Relaxed structures from a DFT study of these cases:
- B in place of one Rh atom in the top plane of the Rh(110) surface
- B in place of one Rh atom 1.2 Å below the Rh(110) surface
- B in place of one Rh atom 4.0 Å below the Rh(110) surface
- B in place of one Rh atom 5.2 Å below the Rh(110) surface

They can include metastable forms, forms that only their symmetry keeps from distorting, and reference structures, such as a clean host or a free molecule. Many lattices were held, and may come from another functional. Learned potentials proposed many of the starting structures, and made any amorphous part.

A slab (1 B and 47 Rh atoms), relaxed in rev-vdW-DF2 with the first 12 atoms held:
48
Lattice="8.0755 0 0 -2.6918 7.6136 0 0 0 22.9" pbc="T T F"
Rh 5.832 0.634 5.5
Rh 1.346 1.903 5.5
Rh 4.935 3.172 5.5
Rh 0.449 4.441 5.5
Rh 4.038 5.71 5.5
Rh -0.449 6.979 5.5
Rh 0 0 6.846
Rh 3.589 1.269 6.846
Rh -0.897 2.538 6.846
Rh 2.692 3.807 6.846
Rh -1.794 5.076 6.846
Rh 1.794 6.345 6.846
Rh 5.83 0.634 8.139
Rh 1.347 1.905 8.139
Rh 4.934 3.173 8.137
Rh 0.452 4.443 8.138
Rh 4.034 5.712 8.141
Rh -0.449 6.984 8.139
Rh 0.003 0 9.535
Rh 3.589 1.269 9.533
Rh 7.172 2.546 9.54
Rh 2.692 3.809 9.538
Rh -1.792 5.074 9.509
Rh 1.794 6.346 9.538
Rh 5.834 0.637 10.818
Rh 1.341 1.906 10.817
Rh 4.926 3.164 10.816
Rh 0.453 4.441 10.809
Rh 4.045 5.709 10.816
Rh -0.442 6.971 10.823
Rh -0.006 0.014 12.183
Rh 3.582 1.253 12.176
Rh -0.895 2.539 12.185
Rh 2.705 3.801 12.177
Rh 6.263 5.123 12.178
Rh 1.796 6.341 12.186
Rh 5.827 0.641 13.561
Rh 1.356 1.901 13.562
Rh 4.908 3.201 13.596
Rh 0.448 4.487 13.586
Rh 4.053 5.708 13.573
Rh -0.467 6.971 13.583
B 6.533 4.36 14.089
Rh 3.585 1.279 14.78
Rh -0.878 2.497 14.808
Rh 2.664 3.819 14.774
Rh 1.806 6.38 14.777
Rh 5.388 7.584 14.757

A slab (1 B and 47 Rh atoms), relaxed in rev-vdW-DF2 with the first 12 atoms held:
48
Lattice="8.0755 0 0 -2.6918 7.6136 0 0 0 22.9" pbc="T T F"
Rh 5.832 0.634 5.5
Rh 1.346 1.903 5.5
Rh 4.935 3.172 5.5
Rh 0.449 4.441 5.5
Rh 4.038 5.71 5.5
Rh -0.449 6.979 5.5
Rh 0 0 6.846
Rh 3.589 1.269 6.846
Rh -0.897 2.538 6.846
Rh 2.692 3.807 6.846
Rh -1.794 5.076 6.846
Rh 1.794 6.345 6.846
Rh 5.833 0.636 8.137
Rh 1.349 1.906 8.144
Rh 4.935 3.172 8.134
Rh 0.446 4.439 8.145
Rh 4.037 5.709 8.137
Rh -0.448 6.979 8.137
Rh 0.002 0.004 9.526
Rh 3.58 1.272 9.541
Rh 7.167 2.537 9.537
Rh 2.703 3.808 9.537
Rh -1.785 5.073 9.541
Rh 1.793 6.341 9.527
Rh 5.824 0.633 10.803
Rh 1.343 1.912 10.82
Rh 0.451 4.432 10.819
Rh 4.045 5.71 10.803
Rh -0.448 6.979 10.82
Rh 4.936 3.173 10.863
Rh 0.046 0.018 12.171
Rh 3.595 1.287 12.185
Rh -0.896 2.542 12.19
Rh 2.691 3.802 12.187
Rh 6.275 5.06 12.184
Rh 1.747 6.326 12.171
Rh 5.849 0.582 13.455
Rh 4.02 5.76 13.457
Rh 1.397 1.918 13.608
Rh 0.396 4.428 13.608
Rh -0.449 6.982 13.588
Rh 3.806 1.412 14.741
Rh 6.924 2.51 14.733
B 4.931 3.178 14.729
Rh 2.935 3.831 14.731
Rh 6.068 4.932 14.739
Rh 1.824 6.348 14.742
Rh 5.352 7.607 14.742

A slab (1 B and 47 Rh atoms), relaxed in rev-vdW-DF2 with the first 12 atoms held:
48
Lattice="8.0755 0 0 -2.6918 7.6136 0 0 0 22.9" pbc="T T F"
Rh 5.832 0.634 5.5
Rh 1.346 1.903 5.5
Rh 4.935 3.172 5.5
Rh 0.449 4.441 5.5
Rh 4.038 5.71 5.5
Rh -0.449 6.979 5.5
Rh 0 0 6.846
Rh 3.589 1.269 6.846
Rh -0.897 2.538 6.846
Rh 2.692 3.807 6.846
Rh -1.794 5.076 6.846
Rh 1.794 6.345 6.846
Rh 5.831 0.635 8.14
Rh 1.351 1.907 8.134
Rh 4.938 3.173 8.136
Rh 0.449 4.442 8.142
Rh 4.037 5.712 8.137
Rh -0.448 6.981 8.133
Rh 0.002 0.006 9.522
Rh 3.584 1.266 9.529
Rh 7.171 2.538 9.549
Rh 2.698 3.81 9.53
Rh 6.272 5.064 9.523
Rh 1.792 6.345 9.532
Rh 5.848 0.637 10.817
Rh 1.338 1.907 10.801
Rh 4.931 3.168 10.847
Rh 0.435 4.442 10.811
Rh 4.049 5.713 10.809
Rh -0.466 6.95 10.801
Rh 3.609 1.225 12.14
Rh 0.007 0.029 12.171
Rh -0.907 2.566 12.238
Rh 2.708 3.826 12.152
Rh -1.796 5.107 12.174
Rh 1.809 6.345 12.168
Rh 1.412 1.898 13.516
B 4.001 2.72 13.492
Rh 4.058 5.776 13.538
Rh 5.85 0.678 13.587
Rh 0.432 4.453 13.551
Rh -0.44 6.925 13.55
Rh 5.486 3.763 14.214
Rh 1.811 6.352 14.735
Rh -2.601 7.582 14.744
Rh 3.575 1.228 14.833
Rh 2.727 3.824 14.782
Rh -0.643 2.406 14.866

A slab (1 B and 47 Rh atoms), relaxed in rev-vdW-DF2 with the first 12 atoms held:
48
Lattice="8.0755 0 0 -2.6918 7.6136 0 0 0 22.9" pbc="T T F"
Rh 5.832 0.634 5.5
Rh 1.346 1.903 5.5
Rh 4.935 3.172 5.5
Rh 0.449 4.441 5.5
Rh 4.038 5.71 5.5
Rh -0.449 6.979 5.5
Rh 0 0 6.846
Rh 3.589 1.269 6.846
Rh -0.897 2.538 6.846
Rh 2.692 3.807 6.846
Rh -1.794 5.076 6.846
Rh 1.794 6.345 6.846
Rh 5.834 0.632 8.137
Rh 1.346 1.903 8.138
Rh 4.933 3.172 8.14
Rh 0.449 4.441 8.13
Rh 4.038 5.713 8.133
Rh -0.45 6.979 8.136
Rh 0.004 0.002 9.53
Rh 3.59 1.266 9.528
Rh 7.175 2.54 9.527
Rh 2.699 3.806 9.536
Rh 6.28 5.071 9.517
Rh 1.792 6.345 9.526
Rh 5.824 0.633 10.812
Rh 1.353 1.908 10.813
Rh 4.936 3.171 10.833
Rh 0.459 4.443 10.797
Rh 4.034 5.709 10.809
Rh -0.449 6.983 10.823
Rh -0.876 2.48 12.145
Rh -1.817 5.144 12.132
Rh 8.07 0.003 12.172
Rh 3.582 1.245 12.194
Rh 2.692 3.801 12.182
Rh 1.803 6.349 12.175
Rh 5.799 0.632 13.556
Rh 1.404 1.894 13.558
Rh 0.505 4.478 13.573
Rh 4.042 5.698 13.579
Rh -0.419 7.025 13.566
Rh 4.746 3.016 13.667
B 6.621 3.79 13.662
Rh -2.686 7.611 14.724
Rh 2.648 3.863 14.793
Rh 1.784 6.377 14.76
Rh -0.803 2.412 14.961
Rh -1.8 5.225 14.992

A slab (1 B and 47 Rh atoms), relaxed in rev-vdW-DF2 with the first 12 atoms held:
48
Lattice="8.0755 0 0 -2.6918 7.6136 0 0 0 22.9" pbc="T T F"
Rh 5.832 0.634 5.5
Rh 1.346 1.903 5.5
Rh 4.935 3.172 5.5
Rh 0.449 4.441 5.5
Rh 4.038 5.71 5.5
Rh -0.449 6.979 5.5
Rh 0 0 6.846
Rh 3.589 1.269 6.846
Rh -0.897 2.538 6.846
Rh 2.692 3.807 6.846
Rh -1.794 5.076 6.846
Rh 1.794 6.345 6.846
Rh 5.835 0.632 8.136
Rh 1.359 1.901 8.128
Rh 0.446 4.438 8.143
Rh -0.453 6.966 8.135
Rh 4.921 3.212 8.156
Rh 4.031 5.724 8.155
Rh 0.007 0 9.538
Rh 1.792 6.344 9.538
Rh 3.562 1.301 9.553
Rh -0.891 2.581 9.553
Rh 2.714 3.817 9.565
Rh 6.249 5.066 9.566
B 5.181 2.484 10.1
Rh 5.83 0.646 10.848
Rh 1.333 1.919 10.82
Rh 0.443 4.466 10.823
Rh 4.049 5.673 10.822
Rh -0.449 6.992 10.813
Rh -0.004 0.016 12.17
Rh 3.594 1.323 12.18
Rh 7.145 2.575 12.183
Rh 2.71 3.816 12.17
Rh 6.257 5.07 12.169
Rh 1.79 6.361 12.172
Rh 4.927 3.194 13.499
Rh 4.035 5.724 13.549
Rh -0.455 6.995 13.548
Rh 5.823 0.656 13.573
Rh 1.337 1.923 13.563
Rh 0.447 4.457 13.562
Rh 8.063 0.011 14.759
Rh 3.562 1.282 14.758
Rh 7.168 2.559 14.764
Rh 2.69 3.819 14.76
Rh -1.779 5.095 14.756
Rh 1.799 6.363 14.762

A slab (1 B and 47 Rh atoms), relaxed in rev-vdW-DF2 with the first 12 atoms held:
48
Lattice="8.0755 0 0 -2.6918 7.6136 0 0 0 22.9" pbc="T T F"
Rh 5.832 0.634 5.5
Rh 1.346 1.903 5.5
Rh 4.935 3.172 5.5
Rh 0.449 4.441 5.5
Rh 4.038 5.71 5.5
Rh -0.449 6.979 5.5
Rh 0 0 6.846
Rh 3.589 1.269 6.846
Rh -0.897 2.538 6.846
Rh 2.692 3.807 6.846
Rh -1.794 5.076 6.846
Rh 1.794 6.345 6.846
Rh 5.822 0.628 8.142
Rh 1.363 1.905 8.13
Rh 4.913 3.166 8.138
Rh 0.451 4.436 8.132
Rh 4.024 5.708 8.14
Rh -0.441 6.994 8.137
Rh 3.611 1.308 9.547
Rh 7.132 2.519 9.519
Rh 6.229 5.058 9.517
Rh 1.783 6.34 9.534
Rh 5.381 7.612 9.536
Rh 2.723 3.789 9.551
Rh 5.802 0.635 10.81
Rh 1.353 1.899 10.802
Rh 0.45 4.443 10.803
Rh 4.014 5.689 10.81
Rh -0.447 6.984 10.805
B 5.874 3.501 10.865
Rh 0.006 0.003 12.164
Rh 3.591 1.288 12.154
Rh 7.158 2.511 12.182
Rh 2.698 3.794 12.153
Rh 6.246 5.083 12.18
Rh 1.778 6.336 12.165
Rh 4.917 3.168 13.44
Rh 5.821 0.624 13.546
Rh 1.366 1.906 13.592
Rh 0.456 4.438 13.565
Rh 4.029 5.711 13.552
Rh -0.434 6.997 13.574
Rh 7.163 2.535 14.749
Rh -1.78 5.08 14.743
Rh 5.373 7.611 14.749
Rh 3.605 1.286 14.754
Rh 2.71 3.806 14.751
Rh 1.805 6.346 14.759

A slab (1 B and 47 Rh atoms), relaxed in rev-vdW-DF2 with the first 12 atoms held:
48
Lattice="8.0755 0 0 -2.6918 7.6136 0 0 0 22.9" pbc="T T F"
Rh 5.832 0.634 5.5
Rh 1.346 1.903 5.5
Rh 4.935 3.172 5.5
Rh 0.449 4.441 5.5
Rh 4.038 5.71 5.5
Rh -0.449 6.979 5.5
Rh 0 0 6.846
Rh 3.589 1.269 6.846
Rh -0.897 2.538 6.846
Rh 2.692 3.807 6.846
Rh -1.794 5.076 6.846
Rh 1.794 6.345 6.846
Rh 5.833 0.632 8.139
Rh 1.358 1.935 8.127
Rh 4.911 3.19 8.127
Rh 0.471 4.434 8.135
Rh 4.019 5.688 8.134
Rh -0.447 6.977 8.138
Rh 3.592 1.264 9.498
Rh 7.173 2.535 9.525
Rh -1.792 5.081 9.521
Rh 1.813 6.289 9.516
Rh -2.688 7.606 9.527
B 2.944 3.103 10.244
Rh 5.845 0.615 10.801
Rh 1.324 1.917 10.781
Rh 4.947 3.196 10.789
Rh 0.481 4.432 10.769
Rh 4.012 5.677 10.762
Rh -0.443 6.96 10.801
Rh 1.794 6.342 12.149
Rh 3.597 1.256 12.17
Rh -0.877 2.52 12.179
Rh 2.681 3.831 12.171
Rh 6.287 5.054 12.163
Rh 5.383 7.582 12.175
Rh 5.836 0.622 13.546
Rh 1.343 1.88 13.55
Rh 4.049 5.687 13.526
Rh -0.444 6.965 13.547
Rh 4.943 3.159 13.585
Rh 0.459 4.426 13.555
Rh 1.804 6.331 14.749
Rh 3.587 1.258 14.752
Rh -0.892 2.525 14.758
Rh 2.698 3.791 14.786
Rh -1.785 5.064 14.754
Rh 5.386 7.592 14.761

A slab (1 B and 47 Rh atoms), relaxed in rev-vdW-DF2 with the first 12 atoms held:
48
Lattice="8.0755 0 0 -2.6918 7.6136 0 0 0 22.9" pbc="T T F"
Rh 5.832 0.634 5.5
Rh 1.346 1.903 5.5
Rh 4.935 3.172 5.5
Rh 0.449 4.441 5.5
Rh 4.038 5.71 5.5
Rh -0.449 6.979 5.5
Rh 0 0 6.846
Rh 3.589 1.269 6.846
Rh -0.897 2.538 6.846
Rh 2.692 3.807 6.846
Rh -1.794 5.076 6.846
Rh 1.794 6.345 6.846
Rh 5.835 0.636 8.141
Rh 1.356 1.926 8.14
Rh 4.907 3.148 8.122
Rh 0.464 4.429 8.142
Rh 3.996 5.709 8.121
Rh -0.454 6.976 8.136
Rh 0.008 0.008 9.531
Rh 3.562 1.276 9.525
Rh -0.883 2.537 9.538
B 3.649 4.14 9.479
Rh -1.784 5.081 9.532
Rh 1.776 6.324 9.525
Rh 5.835 0.636 10.801
Rh 1.373 1.947 10.779
Rh 4.899 3.152 10.817
Rh 0.49 4.425 10.78
Rh 3.995 5.7 10.807
Rh -0.451 6.978 10.801
Rh 0.023 0.024 12.169
Rh 3.578 1.263 12.162
Rh -0.865 2.544 12.175
Rh 2.671 3.803 12.153
Rh -1.777 5.072 12.168
Rh 1.782 6.342 12.162
Rh 5.84 0.638 13.545
Rh 4.947 3.176 13.541
Rh 4.063 5.721 13.498
Rh 1.351 1.909 13.552
Rh 0.452 4.441 13.565
Rh -0.448 6.978 13.561
Rh 3.601 1.273 14.749
Rh 2.71 3.817 14.737
Rh 1.817 6.352 14.747
Rh 7.174 2.538 14.758
Rh 6.277 5.075 14.755
Rh 5.38 7.612 14.761
